Relaxed structures: amorphous SiO2/HfO2 with an oxide layer of 75% Ac and 25% Cs

Each slab has the added oxide between SiO2 below and HfO2 above. Learned potentials melted, quenched and relaxed it. DFT then relaxed only its middle, for up to 12 steps.

A slab (Ac6Cs2Hf24O106Si24), relaxed in r2SCAN:
162
Lattice="10.5 0 0 0 10.5 0 0 0 30" pbc="T T F"
O 7.79 6.24 5.263
O 4.939 6.402 5.315
O 10.41 6.859 5.253
O 6.233 4.165 5.488
O 9.533 4.225 5.593
O 2.525 7.428 5.638
O 0.733 9.463 5.624
O 2.498 0.951 5.803
Si 6.339 5.727 5.818
Si 9.263 5.832 5.846
O 10.414 1.648 5.91
O 7.831 2.153 5.885
O 5.089 1.95 6.047
Si 0.988 7.881 5.973
Si 1.001 0.464 6.251
Si 9.294 2.764 6.319
Si 6.422 2.822 6.356
Si 3.802 6.824 6.43
Si 3.625 1.691 6.715
O 2.949 3.075 7.201
O 6.349 5.993 7.425
O 4.55 7.909 7.395
O 3.467 5.588 7.463
O 9.305 6.053 7.47
O 0.857 7.606 7.576
O 1.061 4.887 7.813
O 0.977 0.293 7.857
O 3.947 0.714 7.948
O 9.174 3.035 7.943
O 6.599 3.22 7.943
O 7.126 8.416 7.9
Si 2.572 4.368 8.076
Si 5.906 7.375 8.13
Si 0.24 6.236 8.206
O 9.079 9.995 8.588
O 6.504 0.295 8.693
Si 7.905 3.385 8.92
Si 7.565 9.588 8.919
Si 0.053 10.375 9.139
Si 5 0.557 9.167
O 7.846 4.804 9.621
O 2.769 4.308 9.673
O 5.584 7.209 9.728
O 0.299 6.472 9.798
O 4.533 9.718 10.05
O 0 1.169 10.078
O 8.102 2.287 10.108
O 0.501 9.087 10.051
O 5.035 1.819 10.174
O 7.112 9.127 10.424
Si 5.598 8.589 10.668
Si 10.444 7.673 10.884
Si 9.245 1.63 11.083
Si 3.005 4.37 11.261
O 8.935 7.368 11.335
O 4.573 4.011 11.476
Si 5.319 2.526 11.606
Ac 7.197 5.702 11.567
O 8.679 0.47 11.948
O 10.056 2.738 12.02
O 2.115 3.28 12.014
O 2.869 5.803 12.039
Ac 2.596 9.457 12.045
O 5.205 8.21 12.133
O 0.882 7.829 12.174
O 6.666 3.149 12.294
Si 0.968 2.366 12.732
O 4.656 1.667 12.811
O 1.424 0.842 12.86
Cs 7.805 9.178 13.469
Si 3.008 6.314 13.588
O 2.925 7.863 13.881
O 4.448 5.736 14.192
O 7 5.716 14.161
O 0.849 2.99 14.266
Ac 5.549 3.105 14.456
O 1.916 5.494 14.54
Si 5.778 6.266 15.009
Si 1.668 4.02 15.191
Cs 0.554 8.263 15.32
O 5.738 7.799 15.537
O 3.072 3.376 15.729
O 5.641 1.047 15.983
O 0.602 4.262 16.438
O 5.665 5.273 16.383
O 3.432 9.708 16.518
O 7.953 3.016 16.552
Hf 5.292 9.437 16.605
O 7.447 9.894 16.971
O 8.15 6.408 17.232
Ac 3.068 1.413 17.343
Hf 9.883 2.975 17.273
O 0.498 1.31 17.393
Hf 6.964 1.351 17.503
Hf 7.06 4.802 17.719
Hf 7.805 8.162 18.006
O 5.987 3.025 18.333
Ac 3.281 5.687 18.32
O 5.716 8.264 18.337
O 5.384 0.342 18.422
O 2.171 3.553 18.617
O 9.556 8.87 18.564
O 8.778 1.429 18.696
O 9.036 4.079 18.778
O 1.965 10.11 18.939
Hf 0.021 0.076 19.078
O 5.694 5.358 19.192
O 1.43 7.083 19.224
O 7.598 7.176 19.819
O 3.831 7.202 20.098
O 3.946 1.928 20.216
Hf 2.257 8.601 20.247
O 0.268 1.737 20.332
Hf 5.538 3.59 20.295
Hf 5.733 7.749 20.337
Hf 5.421 0.49 20.393
Hf 8.846 2.774 20.376
Hf 1.986 2.972 20.447
Ac 9.833 6.663 20.35
O 6.913 1.851 20.487
O 6.786 9.508 20.779
O 0.328 4.279 20.913
O 3.68 4.348 20.859
O 7.422 4.262 20.93
O 0.392 9.317 20.858
O 3.991 9.594 20.911
O 2.053 2.95 22.519
O 5.551 2.948 22.519
O 9.052 2.949 22.52
O 2.05 8.199 22.52
O 5.552 8.199 22.522
O 9.052 8.199 22.522
O 2.053 0.224 22.715
O 5.554 0.224 22.715
O 9.052 0.223 22.719
O 2.055 5.475 22.712
O 5.551 5.474 22.715
O 9.053 5.472 22.718
Hf 0.303 4.361 23.003
Hf 3.803 4.36 23.004
Hf 7.301 4.361 23.004
Hf 0.302 9.61 23.006
Hf 3.802 9.611 23.004
Hf 7.302 9.61 23.009
Hf 2.054 1.697 24.102
Hf 5.553 1.695 24.102
Hf 9.052 1.695 24.104
Hf 2.054 6.944 24.102
Hf 5.552 6.945 24.105
Hf 9.053 6.945 24.105
O 0.303 0.547 24.529
O 3.804 0.548 24.529
O 7.301 0.548 24.533
O 0.303 2.987 24.473
O 3.802 2.988 24.475
O 7.298 2.987 24.474
O 0.305 5.795 24.528
O 3.803 5.797 24.531
O 7.301 5.798 24.529
O 0.302 8.235 24.477
O 3.799 8.238 24.474
O 7.302 8.237 24.48

A slab (Ac6Cs2Hf24O106Si24), relaxed in r2SCAN:
162
Lattice="10.5 0 0 0 10.5 0 0 0 30" pbc="T T F"
O 7.074 5.351 5.235
O 8.519 3.264 5.306
O 4.987 6.878 5.395
O 9.658 9.838 5.427
O 0.181 1.954 5.574
O 0.359 4.674 5.587
O 10.15 7.222 5.598
O 5.812 2.971 5.673
O 3.707 4.437 5.71
O 2.232 6.563 5.665
O 7.643 7.976 5.676
Si 7.146 3.866 5.904
Si 6.57 6.749 5.886
Si 9.993 3.36 5.998
Si 3.713 6.039 6.058
Si 9.18 8.419 6.102
Si 0.029 0.477 6.226
Si 0.732 6.16 6.166
O 3.584 1.677 6.318
Si 4.358 3.107 6.407
O 1.559 10.446 6.434
Si 2.772 0.63 7.277
O 7.267 3.893 7.528
O 6.54 6.491 7.474
O 9.819 3.483 7.609
O 9.779 0.637 7.671
O 3.912 6.239 7.662
O 9.44 8.628 7.721
O 0.684 6.24 7.796
O 3.672 9.899 7.878
O 4.418 3.445 7.977
O 2.139 1.494 8.505
Si 8.556 4.02 8.483
Si 5.299 6.483 8.486
Si 9.726 9.904 8.747
O 8.817 5.601 8.806
O 5.211 7.974 9.054
Si 10.356 6.03 9.181
Si 4.24 9.232 9.222
Si 4.373 3.983 9.505
O 5.471 5.227 9.525
O 0.647 9.999 9.531
Si 1.42 0.894 9.82
O 8.502 9.94 9.815
O 0.439 4.688 9.914
O 8.679 3.324 9.977
O 2.95 8.732 10.05
O 5.115 10.294 10.096
O 0.329 1.969 10.229
O 10.474 7.277 10.208
O 3.107 4.663 10.271
O 4.507 2.643 10.436
Si 10.233 3.408 10.57
O 2.594 0.773 10.926
O 7.258 7.748 11.028
Si 8.028 9.108 11.162
Si 3.591 1.901 11.572
O 3.648 6.809 11.643
Si 2.981 8.267 11.589
Si 5.311 10.233 11.704
Si 3.404 5.209 11.81
Si 10.46 7.647 11.838
O 9.432 8.967 12.034
O 6.91 10.088 12.028
O 10.438 3.478 12.176
O 1.486 8.279 12.186
O 4.283 9.082 12.28
O 4.761 1.104 12.405
O 4.743 4.681 12.496
O 2.579 2.667 12.566
O 2.022 5.107 12.651
O 9.977 6.449 12.727
Cs 7.556 2.537 12.85
Si 1.344 3.68 13.036
Ac 6.017 6.836 12.963
O 0.955 3.573 14.55
O 7.683 7.412 14.686
O 4.616 7.272 14.777
O 9.023 1.43 15.029
Ac 9.575 5.783 15.092
Ac 9.252 9.536 15.198
O 0.313 7.687 15.454
Cs 4.819 2.903 15.654
Ac 2.552 7.098 16.27
Ac 10.475 2.372 16.483
O 7.59 4.985 16.637
Ac 6.143 7.388 16.606
O 0.449 10.469 16.837
O 0.606 5.091 16.909
O 4.101 5.307 16.913
O 7.649 9.433 17.065
O 4.161 8.849 17.415
O 5.752 3.438 18.493
O 9.418 3.598 18.527
O 9.284 1.06 18.649
Hf 7.563 4.649 18.562
O 2.409 0.979 18.654
O 2.288 3.668 18.661
O 2.363 6.244 18.731
O 5.796 0.54 18.81
Hf 4.076 4.758 18.796
O 5.917 6.046 18.776
O 9.173 6.129 18.757
Hf 0.58 10.34 18.801
Hf 0.571 4.962 18.868
Hf 7.745 10.178 18.88
Hf 3.918 10.059 18.95
O 1.968 8.968 19.252
O 9.625 9.061 19.386
O 7.243 8.467 19.828
Hf 5.803 2.149 20.192
Hf 2.335 2.313 20.256
Hf 9.322 2.338 20.275
O 7.541 3.333 20.289
Hf 9.117 7.349 20.27
Hf 2.472 7.39 20.322
O 4.272 8.543 20.262
O 4.114 3.32 20.427
Hf 5.811 7.215 20.381
O 0.549 3.492 20.475
O 0.547 6.446 20.631
O 7.614 0.825 20.735
O 0.574 0.896 20.666
O 4.049 6.022 20.714
O 4.016 0.82 20.753
O 7.548 6.105 20.833
O 2.307 2.028 22.409
O 5.812 2.025 22.408
O 9.31 2.028 22.412
O 2.307 7.279 22.41
O 5.812 7.276 22.405
O 9.313 7.276 22.405
O 2.311 4.75 22.605
O 5.81 4.748 22.598
O 9.311 4.748 22.607
O 2.309 10.001 22.607
O 5.811 9.997 22.601
O 9.309 9.999 22.602
Hf 0.558 0.615 22.894
Hf 4.061 0.613 22.891
Hf 7.561 0.615 22.892
Hf 0.561 5.865 22.894
Hf 4.061 5.864 22.89
Hf 7.561 5.863 22.888
Hf 2.31 3.277 23.994
Hf 5.81 3.277 23.991
Hf 9.31 3.277 23.998
Hf 2.309 8.527 23.995
Hf 5.811 8.526 23.991
Hf 9.309 8.526 23.991
O 0.56 1.982 24.369
O 4.06 1.981 24.363
O 7.561 1.982 24.368
O 0.561 4.425 24.421
O 4.061 4.423 24.416
O 7.556 4.425 24.418
O 0.558 7.232 24.368
O 4.062 7.23 24.364
O 7.561 7.232 24.361
O 0.557 9.675 24.419
O 4.061 9.672 24.418
O 7.559 9.674 24.419

A slab (Ac6Cs2Hf24O106Si24), relaxed in r2SCAN:
162
Lattice="10.5 0 0 0 10.5 0 0 0 30" pbc="T T F"
O 1.726 0.815 5.241
O 8.563 4.352 5.295
O 4.494 1.259 5.44
O 8.873 7.211 5.375
O 9.904 9.843 5.362
O 7.326 1.817 5.565
O 9.898 2.016 5.599
O 2.766 3.223 5.622
O 5.592 3.574 5.846
Si 0.227 0.651 5.904
Si 2.967 1.622 5.934
O 6.58 5.995 5.904
Si 8.563 2.838 5.981
Si 8.208 5.837 5.951
Si 5.797 2.002 6.108
O 1.761 5.754 6.127
Si 9.53 8.482 6.19
Si 2.728 4.519 6.576
Si 5.654 4.928 6.712
O 0.451 7.987 6.744
O 4.114 5.325 6.838
Si 1.43 6.865 7.278
O 8.553 8.902 7.403
O 0.432 0.506 7.519
O 2.876 1.287 7.528
O 8.64 5.703 7.522
O 8.455 3.114 7.594
O 5.712 1.647 7.679
O 2.737 7.598 7.909
O 2.188 3.916 7.991
O 6.353 4.644 8.158
Si 7.969 4.474 8.368
Si 1.719 0.686 8.503
O 0.811 6.047 8.53
O 6.681 10.021 8.821
Si 8.082 9.222 8.901
Si 5.841 0.847 9.048
O 2.35 9.846 9.098
Si 1.418 4.709 9.209
Si 2.887 8.366 9.327
O 0.192 3.797 9.649
O 9.214 10.181 9.606
O 7.902 7.854 9.733
O 0.983 1.325 9.777
O 4.431 8.475 9.805
O 8.184 4.251 9.925
O 5.213 1.359 10.338
O 2.306 5.025 10.536
O 2.072 7.626 10.531
Si 10.138 0.648 10.565
Si 9.467 3.541 10.643
O 9.183 1.972 10.805
Si 7.792 7.726 11.383
Si 4.762 8.062 11.36
Si 2.599 6.362 11.479
O 4.245 6.514 11.506
O 6.286 8.202 11.714
O 7.896 6.153 11.828
O 0.272 0.086 11.893
O 9.681 4.252 12.053
O 8.807 8.641 12.124
Cs 2.667 1.696 12.295
O 3.928 9.062 12.327
Cs 5.961 3.631 12.442
Si 8.875 5.404 12.899
O 2.048 6.445 12.951
Ac 0.225 8.695 13.453
O 9.875 6.384 13.665
Si 3.983 9.201 13.967
O 8.133 4.717 14.148
O 4.575 0.234 14.207
O 2.451 9.279 14.486
O 4.756 7.997 14.684
O 5.681 2.459 15.413
Si 5.425 0.844 15.475
Hf 9.419 5.586 15.623
Ac 2.661 6.459 15.558
O 0.637 4.369 15.701
O 10.273 9.726 15.703
O 6.755 10.488 15.681
O 0.427 7.042 16.06
O 2.513 2.497 16.175
O 8.385 7.174 16.38
Ac 2.135 0.045 16.706
Si 1.114 3.187 16.707
O 4.516 0.781 16.836
Ac 8.247 1.654 16.917
O 0.118 1.904 16.877
O 8.503 4.337 16.887
Ac 6.16 8.252 16.864
O 3.581 4.746 17.02
Hf 4.4 2.959 17.105
O 3.291 8.306 17.125
Hf 9.871 8.466 17.087
O 8.3 9.55 17.819
O 1.281 3.727 18.232
O 5.979 3.534 18.275
O 0.843 9.244 18.373
Hf 7.71 4.683 18.692
O 6.694 6.469 18.707
O 1.457 6.462 18.809
O 4.032 6.427 18.884
O 8.222 2.698 19.028
O 3.729 2.769 19.044
O 6.005 9.565 18.951
Hf 2.803 8.042 19.055
Hf 2.816 4.789 19.168
O 3.114 10.084 19.385
O 9.356 5.161 19.733
Hf 7.952 9.359 19.794
O 9.492 8.081 19.889
Ac 10.335 2.8 20.088
O 9.29 0.304 20.157
Hf 5.398 3.076 20.281
Hf 0.178 6.439 20.379
Hf 5.462 6.46 20.355
Hf 0.562 9.897 20.351
Hf 4.802 9.991 20.431
O 6.738 4.618 20.739
O 4.22 4.706 20.662
O 4.2 8.094 20.65
O 6.038 1.167 20.759
O 1.44 4.765 20.809
O 1.411 1.069 20.884
O 1.477 8.126 20.87
O 6.808 8.12 20.949
O 0.213 2.891 22.505
O 5.463 2.891 22.511
O 0.211 6.392 22.507
O 5.461 6.393 22.512
O 0.211 9.89 22.506
O 5.46 9.892 22.512
O 2.742 2.892 22.705
O 7.99 2.892 22.709
O 2.74 6.391 22.706
O 7.989 6.394 22.709
O 2.739 9.892 22.706
O 7.988 9.892 22.709
Hf 1.628 1.142 22.989
Hf 6.877 1.143 22.997
Hf 1.629 4.64 22.99
Hf 6.879 4.642 22.995
Hf 1.627 8.141 22.99
Hf 6.875 8.143 22.999
Hf 4.214 2.89 24.096
Hf 9.466 2.891 24.093
Hf 4.212 6.39 24.096
Hf 9.464 6.392 24.093
Hf 4.211 9.891 24.096
Hf 9.464 9.891 24.093
O 0.259 1.142 24.461
O 3.067 1.142 24.519
O 5.508 1.141 24.468
O 8.319 1.143 24.522
O 0.26 4.639 24.461
O 3.068 4.641 24.52
O 5.509 4.641 24.466
O 8.32 4.644 24.521
O 0.259 8.142 24.464
O 3.067 8.141 24.518
O 5.507 8.141 24.471
O 8.319 8.144 24.522

A slab (Ac6Cs2Hf24O106Si24), relaxed in r2SCAN:
162
Lattice="10.5 0 0 0 10.5 0 0 0 30" pbc="T T F"
O 9.453 1.031 5.394
O 2.692 1.472 5.406
O 0.976 9.902 5.386
O 3.265 4.152 5.629
O 9.105 8.671 5.593
O 3.424 9.337 5.579
O 4.354 6.725 5.652
O 8.498 3.562 5.775
Si 9.963 10.041 5.905
O 0.69 3.065 6.024
Si 2.359 10.477 6.001
O 5.934 4.643 6.064
O 8.193 6.123 6.119
Si 9.647 2.476 6.189
Si 2.338 2.895 6.156
Si 4.397 5.188 6.267
Si 4.208 8.184 6.399
Si 7.524 4.675 6.504
Si 8.807 7.499 6.726
O 5.645 8.907 6.678
O 9.979 10.101 7.527
O 2.252 0.192 7.633
O 10.143 7.243 7.589
O 2.799 2.696 7.713
O 9.347 2.107 7.752
O 3.961 5.355 7.835
O 3.351 7.867 7.752
O 7.769 8.031 7.833
O 7.481 0.161 7.879
Si 6.704 9.219 7.862
O 7.533 4.379 8.09
Si 9.003 0.622 8.309
Si 2.952 1.328 8.578
Si 3.072 6.487 8.588
O 1.5 6.109 8.721
O 4.458 0.77 8.841
O 9.812 4.878 8.913
Si 10.452 6.359 8.867
O 6.005 9.294 9.362
Si 8.352 4.428 9.504
O 9.762 0.744 9.765
O 6.644 1.401 9.847
Si 5.531 0.267 9.902
O 1.967 1.299 9.873
O 3.578 6.667 10.138
O 9.935 7.337 10.063
O 8.229 3.132 10.466
Si 0.484 1.509 10.561
O 8.05 5.623 10.585
O 0.35 3.09 10.801
Si 7.439 1.887 11.191
Cs 1.812 8.824 11.186
Si 9.278 6.472 11.303
O 5.04 0.123 11.457
O 0.11 5.57 11.607
Si 4.203 6.283 11.631
O 4.106 4.651 11.732
O 8.056 0.598 11.873
O 5.583 7.013 11.883
O 0.542 0.823 12.021
Si 0.294 4.051 12.118
O 6.238 2.421 12.194
O 3.65 2.148 12.361
O 8.745 7.325 12.5
Ac 7.029 8.932 12.541
Si 5.042 1.364 12.628
Si 3.373 3.693 12.846
O 1.741 3.905 12.885
O 3.212 6.714 12.909
O 9.674 3.766 13.207
Si 0.3 0.522 13.591
Cs 6.853 4.906 13.707
O 0.478 9.448 13.87
O 5.282 0.724 14.061
O 3.754 9.007 14.079
O 3.938 3.876 14.318
O 9.529 1.149 14.356
Si 3.556 7.395 14.363
O 1.577 1.123 14.501
O 7.129 9 14.908
O 4.865 7.035 15.238
Ac 0.256 3.151 15.266
O 2.209 7.475 15.319
Hf 2.021 9.632 15.283
Hf 5.311 9.568 15.631
Ac 4.032 2.405 16.24
O 3.519 10.492 16.227
Ac 8.761 10.408 16.318
O 6.36 0.461 16.601
O 0.742 9.645 16.828
O 1.839 3.819 16.942
O 5.798 3.825 17.018
O 10.221 2.094 17.413
Ac 5.861 6.358 17.498
O 5.381 8.779 17.558
Ac 1.576 6.56 17.668
O 3.651 5.466 18.181
O 7.962 8.976 18.29
O 7.7 1.449 18.53
O 5.035 1.535 18.541
O 7.671 4.821 18.534
O 2.786 8.529 18.503
O 2.241 1.345 18.584
Hf 0.992 3.055 18.62
Hf 6.298 10.275 18.626
Hf 6.484 3.116 18.733
O 0.084 5.016 18.771
Hf 1.318 9.89 18.794
O 0.182 8.116 19.102
O 10.17 10.476 19.81
Hf 3.679 1.476 20.04
Hf 8.994 4.861 20.002
O 5.123 6.765 19.951
Hf 8.974 8.589 19.975
Hf 8.91 1.465 20.149
O 5.041 3.494 20.073
Hf 3.832 5.106 20.118
Hf 3.885 8.34 20.143
O 4.928 10.094 20.111
O 10.169 2.999 20.185
O 2.478 3.293 20.365
O 8.261 6.745 20.454
O 7.683 3.216 20.561
O 2.526 6.703 20.573
O 2.439 10.217 20.569
O 7.645 10.235 20.556
O 3.637 1.488 22.204
O 8.888 1.487 22.206
O 3.637 4.982 22.202
O 8.886 4.984 22.207
O 3.635 8.487 22.199
O 8.884 8.485 22.205
O 1.109 1.491 22.4
O 6.359 1.483 22.394
O 1.107 4.986 22.398
O 6.358 4.98 22.399
O 1.107 8.487 22.4
O 6.357 8.481 22.396
Hf 2.226 3.238 22.688
Hf 7.477 3.232 22.687
Hf 2.221 6.736 22.683
Hf 7.473 6.732 22.687
Hf 2.223 10.238 22.686
Hf 7.474 10.233 22.686
Hf 4.891 1.482 23.787
Hf 10.14 1.487 23.791
Hf 4.888 4.979 23.788
Hf 10.139 4.984 23.791
Hf 4.886 8.481 23.785
Hf 10.136 8.485 23.79
O 0.788 3.238 24.216
O 3.596 3.236 24.163
O 6.038 3.228 24.212
O 8.845 3.235 24.163
O 0.784 6.734 24.212
O 3.592 6.737 24.155
O 6.033 6.73 24.211
O 8.841 6.738 24.162
O 0.784 10.237 24.211
O 3.593 10.233 24.159
O 6.035 10.232 24.209
O 8.842 10.236 24.162

A slab (Ac6Cs2Hf24O106Si24), relaxed in r2SCAN:
162
Lattice="10.5 0 0 0 10.5 0 0 0 30" pbc="T T F"
O 9.097 1.572 5.189
O 8.231 4.339 5.277
O 7.171 6.848 5.279
O 8.261 9.441 5.334
O 0.413 10.182 5.578
Si 9.341 0.075 5.84
O 5.529 4.785 5.949
O 3.192 10.084 5.93
Si 8.939 3.014 5.981
Si 7.1 5.345 5.959
Si 7.196 8.347 5.967
O 5.653 8.899 5.984
O 5.599 0.946 6.163
O 2.897 3.779 6.402
O 10.487 3.394 6.492
Si 4.717 10.113 6.55
Si 1.708 10.411 6.562
O 1.726 1.472 7
O 7.702 2.66 7.004
Si 4.393 4.19 7.008
Si 1.526 3.075 7.066
Si 6.295 1.896 7.301
O 9.164 0.213 7.457
O 7.541 5.536 7.519
O 7.702 8.119 7.496
O 5.116 2.912 7.703
O 1.435 9.415 7.818
O 4.138 5.215 8.24
O 4.487 10.1 8.159
O 6.744 0.899 8.493
Si 7.386 6.855 8.463
O 1.603 3.578 8.599
Si 8.28 0.438 8.778
O 5.848 6.997 8.961
Si 1.568 8.846 9.3
O 1.581 7.246 9.362
Si 4.874 5.843 9.547
O 9.073 1.572 9.632
Si 4.195 10.221 9.727
O 8.259 6.716 9.78
O 8.311 9.697 9.878
O 2.941 9.255 10.044
Si 1.095 3.89 10.086
O 0.318 9.394 10.122
O 3.632 1.175 10.174
O 9.975 3.889 10.162
O 5.778 4.799 10.41
O 5.489 9.81 10.548
O 3.819 6.472 10.567
Si 9.091 2.693 10.776
O 1.546 5.21 10.815
Si 2.21 6.655 10.766
O 1.787 2.804 11.016
Si 9.477 9.311 10.967
O 7.596 3.111 11.177
Si 7.917 6.998 11.345
Si 2.738 1.614 11.459
Si 6.673 4.345 11.693
O 9.211 7.888 11.735
O 6.627 7.853 11.791
O 1.561 0.541 11.922
Si 5.937 9.338 12.043
O 7.748 5.561 12.076
O 1.892 7.418 12.109
O 9.854 2.259 12.165
O 9.68 10.235 12.279
Si 0.164 0.95 12.696
O 3.611 1.863 12.747
O 6.87 10.424 12.765
O 5.888 3.928 13.015
O 4.636 9.196 12.969
Ac 2.461 9.078 13.656
Ac 5.488 1.496 14.019
O 0.489 0.977 14.264
Cs 9.191 4.094 14.589
Ac 4.657 5.581 14.765
Cs 8.727 8.949 14.763
O 3.316 7.559 15.215
O 3.563 0.167 15.454
O 3.914 3.225 15.627
O 6.451 7.456 15.709
O 6.708 4.597 15.957
O 7.33 1.402 16.069
Ac 1.982 1.741 16.137
Ac 4.574 8.792 16.848
Hf 7.054 6.184 17.058
O 9.112 6.225 17.109
Si 8.418 1.272 17.243
O 9.717 2.308 17.225
O 4.772 6.016 17.156
Ac 5.421 3.002 17.471
O 8.932 10.233 17.549
O 4.907 0.682 18.364
O 1.554 0.779 18.355
O 7.69 1.872 18.646
O 6.288 7.617 18.639
O 0.886 4.379 18.715
O 6.434 4.827 18.738
O 0.804 7.953 18.691
Hf 10.209 6.18 18.785
O 3.547 7.806 18.88
O 3.743 4.304 19.003
Hf 9.913 2.977 19.216
Hf 4.663 6.114 19.15
Hf 9.879 9.396 19.162
O 8.913 4.749 19.512
O 8.877 7.544 19.549
O 9.873 0.949 19.796
Hf 4.553 0.753 20.226
Hf 1.551 0.876 20.291
Hf 2.268 4.332 20.334
Hf 2.175 7.896 20.331
O 3.166 2.208 20.414
Hf 7.112 8.062 20.377
Hf 7.217 4.256 20.469
O 8.399 9.646 20.538
O 3.095 9.927 20.472
Hf 7.849 1.065 20.564
O 3.279 6.125 20.735
O 0.764 6.182 20.743
O 6.046 2.458 20.774
O 0.771 2.814 20.816
O 0.663 9.493 20.837
O 6.196 6.157 20.893
O 5.951 9.807 20.866
O 8.641 2.821 20.951
O 1.924 0.909 22.53
O 7.176 0.916 22.537
O 1.926 4.412 22.531
O 7.176 4.407 22.536
O 1.926 7.91 22.535
O 7.175 7.911 22.535
O 4.648 0.912 22.726
O 9.897 0.91 22.725
O 4.648 4.41 22.729
O 9.898 4.412 22.727
O 4.649 7.91 22.73
O 9.897 7.911 22.729
Hf 0.512 2.661 23.012
Hf 5.766 2.661 23.022
Hf 0.514 6.162 23.017
Hf 5.763 6.16 23.019
Hf 0.513 9.661 23.015
Hf 5.763 9.662 23.017
Hf 3.176 0.909 24.115
Hf 8.429 0.91 24.12
Hf 3.176 4.409 24.118
Hf 8.429 4.41 24.12
Hf 3.177 7.909 24.119
Hf 8.428 7.91 24.119
O 1.882 2.661 24.485
O 4.324 2.658 24.544
O 7.133 2.664 24.499
O 9.577 2.659 24.541
O 1.882 6.161 24.492
O 4.324 6.159 24.544
O 7.133 6.162 24.492
O 9.575 6.16 24.543
O 1.882 9.665 24.49
O 4.323 9.66 24.541
O 7.133 9.664 24.49
O 9.575 9.661 24.543

A slab (Ac6Cs2Hf24O106Si24), relaxed in r2SCAN:
162
Lattice="10.5 0 0 0 10.5 0 0 0 30" pbc="T T F"
O 8.393 4.509 5.088
O 8.244 7.063 5.078
O 7.973 9.884 5.162
O 0.347 5.81 5.299
O 7.394 2.097 5.43
O 5.726 4.216 5.563
O 3.001 4.612 5.592
Si 9.213 5.822 5.614
O 9.852 1.128 5.766
Si 8.248 0.815 5.938
Si 7.237 3.66 5.866
Si 8.273 8.459 5.919
O 0.649 3.451 6.009
Si 1.443 4.853 6.102
O 4.195 2.248 6.199
Si 4.308 3.884 6.286
O 9.821 8.393 6.356
Si 0.405 1.994 6.646
O 1.873 1.411 6.897
O 9.158 5.789 7.241
O 1.326 9.439 7.166
Si 3.43 1.327 7.287
O 7.431 8.527 7.335
O 3.8 10.243 7.391
O 7.784 0.582 7.492
O 7.485 3.846 7.479
O 1.698 5.361 7.633
Si 0.031 8.687 7.759
O 4.382 4.26 7.89
O 10.147 2.132 8.042
O 3.086 7.684 7.953
Si 2.68 9.255 8.014
Si 8.338 4.94 8.337
Si 7.905 9.722 8.373
Si 1.965 6.646 8.572
O 0.535 7.417 8.629
O 9.495 9.501 8.703
O 3.798 1.893 8.759
Si 3.425 3.446 9.034
O 1.784 3.461 9.108
O 7.382 5.875 9.22
Si 0.184 3.021 9.344
O 9.538 4.227 9.298
O 2.274 9.67 9.513
O 6.962 10.036 9.639
O 2.556 6.233 10.031
O 4.085 3.732 10.454
O 5.177 6.609 10.55
Si 6.684 5.915 10.708
O 4.519 10.288 10.682
O 0.302 2.228 10.753
Si 6.073 0.151 10.87
Si 3.015 9.808 10.928
O 6.031 1.786 11.109
O 6.537 4.324 11.105
Si 3.676 6.746 11.132
Si 5.352 3.265 11.354
O 3.179 8.282 11.553
O 9.933 0.003 11.759
O 2.103 0.277 11.835
O 7.606 6.643 11.754
Si 0.571 1.086 11.959
O 6.719 9.824 12.09
Ac 9.235 8.347 12.281
O 3.572 5.963 12.539
O 4.745 3.507 12.831
O 0.605 1.716 13.432
Si 3.745 4.642 13.508
O 0.476 7.673 13.709
Si 6.426 9.467 13.693
Cs 8.008 2.521 13.752
O 2.316 4.116 13.925
O 5.219 8.418 13.934
O 7.79 8.75 14.208
O 6.19 0.416 14.33
Ac 2.786 8.508 14.349
O 4.606 5.151 14.83
Ac 0.119 5.794 15.249
Ac 2.077 2.144 15.343
O 3.366 0.095 15.441
O 4.572 2.578 15.418
O 2.171 6.756 15.768
Si 5.007 4.011 15.994
Ac 6.383 7.135 15.96
Hf 5.299 0.662 16.158
O 6.549 4.324 16.285
O 8.776 6.853 16.521
O 1.419 4.264 16.728
O 7.035 1.699 16.788
O 5.853 9.39 16.855
O 9.321 4.096 16.979
Cs 8.945 9.957 17.042
O 4.387 7.032 17.226
O 4.063 4.188 17.329
Hf 2.733 5.902 17.475
Hf 7.691 3.229 17.792
O 4.528 1.164 17.993
O 0.699 6.579 18.027
O 1.6 1.923 18.18
Hf 0.315 3.651 18.385
Hf 8.949 6.341 18.431
O 9.326 2.103 18.684
O 7.194 5.171 18.698
O 1.981 9.452 18.749
Hf 3.593 2.606 18.884
O 7.121 7.763 18.909
Ac 4.651 8.874 18.943
O 2.214 4.296 19.292
O 2.994 6.894 19.351
O 9.737 4.821 19.556
O 9.571 7.84 19.588
Hf 1.096 7.851 19.629
Hf 1.39 0.635 19.811
O 7.128 2.858 19.893
O 4.697 3.771 20.137
O 3.068 1.327 20.31
Hf 6.455 4.748 20.469
O 8.535 10.314 20.506
Hf 8.683 1.791 20.63
Hf 7.692 8.431 20.648
Hf 3.111 5.355 20.738
O 0.202 2.009 20.942
O 4.986 6.089 20.944
O 0.728 9.533 20.939
O 1.392 6.459 21.197
O 5.951 9.175 21.228
O 7.214 6.689 21.936
O 9.308 7.936 22.211
O 8.712 3.569 22.305
O 3.718 4.28 22.54
O 6.348 0.899 22.649
Hf 10.143 9.81 22.614
O 3.735 0.901 22.7
O 9.056 1.003 22.678
O 6.246 4.346 22.659
O 3.785 7.75 22.664
O 0.963 4.373 22.883
Hf 0.294 6.369 22.866
Hf 5.225 2.627 23.036
Hf 10.393 2.571 23.143
Hf 5.331 6.16 23.066
O 1.035 0.714 23.207
O 1.057 8.318 23.413
Hf 5.132 9.84 23.378
Hf 7.906 7.582 23.737
O 5.931 8.108 23.867
Hf 7.817 4.274 24.061
O 9.21 6.006 24.073
Hf 7.685 0.96 24.214
Hf 2.511 4.376 24.185
O 8.645 9.481 24.176
Hf 2.611 1.096 24.346
Hf 2.751 7.723 24.322
O 6.579 2.712 24.544
O 3.858 2.697 24.576
O 6.78 5.948 24.563
O 3.936 5.988 24.585
O 1.482 6.131 24.627
O 9.054 2.63 24.695
O 1.38 2.706 24.748
O 3.312 9.678 24.771
O 6.069 0.017 24.953
